Relaxed structures: In0.1875Al0.125Ga0.6875As0.5P0.5/In0.1875Ga0.8125As0.8125P0.1875 on GaAs(001)

Each layer is strained to the substrate's lattice, and an alloy is one quasirandom cell.

A superlattice of the two layers (Al3As33Ga35In10P15), relaxed in r2SCAN:
96
Lattice="7.9917 0 0 0 7.9917 0 0 0 34.0075" pbc="T T T"
Ga 0.007 3.979 0.592
In 7.978 0.016 0.651
Ga 3.996 4.001 0.689
Ga 4.009 7.981 0.731
As 6.018 4.087 2.028
As 1.984 3.987 2.087
P 5.913 7.886 2.088
As 2.072 0.015 2.192
In 5.991 1.963 3.504
Ga 2.04 5.976 3.535
Al 5.952 6.024 3.514
Ga 2.01 2.026 3.571
As 0.005 6.015 4.898
P 3.992 5.995 4.886
As 0.076 1.985 5.04
As 3.929 2 5.045
Ga 7.978 4.043 6.343
Ga 4.015 4.092 6.296
Ga 3.964 7.899 6.338
Al 0.031 7.95 6.395
P 5.974 4.108 7.609
P 5.981 7.875 7.624
As 2.025 4.021 7.715
P 2.013 7.959 7.73
In 5.94 2.007 9.009
Ga 5.98 5.981 9.046
Ga 2.061 1.952 9.064
Ga 2.009 6.028 9.1
P 7.989 5.93 10.356
P 3.993 6.003 10.402
P 3.916 1.975 10.513
As 0.085 2.069 10.475
Ga 3.959 4.026 11.738
Ga 0.042 4.091 11.826
Ga 4.002 7.947 11.792
In 7.966 7.908 11.917
As 5.955 4.114 13.124
P 5.833 7.877 13.249
As 2.047 4.041 13.266
As 2.137 7.96 13.347
In 5.933 1.995 14.608
Ga 2.074 2.015 14.67
Al 5.862 6.005 14.667
Ga 2.116 5.987 14.763
As 7.959 6.006 15.92
As 0.086 1.985 16.018
As 3.929 2.02 16.248
P 4.017 5.976 16.206
In 0.008 4.028 17.566
Ga 3.984 4.043 17.622
Ga 4.02 7.948 17.582
In 7.957 7.959 17.603
P 5.881 7.99 19.041
As 2.069 4.007 19.132
As 5.917 3.993 19.092
As 2.098 7.966 19.064
Ga 5.979 1.93 20.431
Ga 5.942 6.056 20.412
Ga 1.997 1.955 20.484
Ga 2.04 6.02 20.5
P 7.968 1.884 21.753
As 7.963 6.1 21.782
As 4.007 1.981 21.888
As 4.018 6.009 21.911
In 7.982 3.947 23.224
Ga 4.044 0.007 23.312
Ga 7.939 0.046 23.258
Ga 4.006 3.989 23.273
As 2.001 0.011 24.647
P 5.987 0.013 24.658
As 2.093 3.991 24.752
As 5.899 3.99 24.754
Ga 5.947 1.932 26.061
Ga 2.05 1.962 26.109
Ga 2.045 6.034 26.099
Ga 5.952 6.065 26.051
As 7.978 1.975 27.378
As 7.979 6.022 27.379
As 4.017 1.949 27.571
As 4.015 6.044 27.58
Ga 4.01 3.984 28.936
In 7.945 0.004 29.03
In 7.979 3.998 28.96
Ga 4.046 0.014 29.072
As 2.106 3.976 30.446
As 2.078 0.022 30.507
P 5.912 0.012 30.529
As 5.885 3.988 30.468
Ga 2.053 5.98 31.829
Ga 5.933 6.018 31.831
Ga 2.001 2.016 31.915
Ga 5.987 1.98 31.876
As 0.006 5.916 33.131
P 7.979 2.08 33.185
As 4.007 1.985 33.331
As 3.982 6.003 33.306
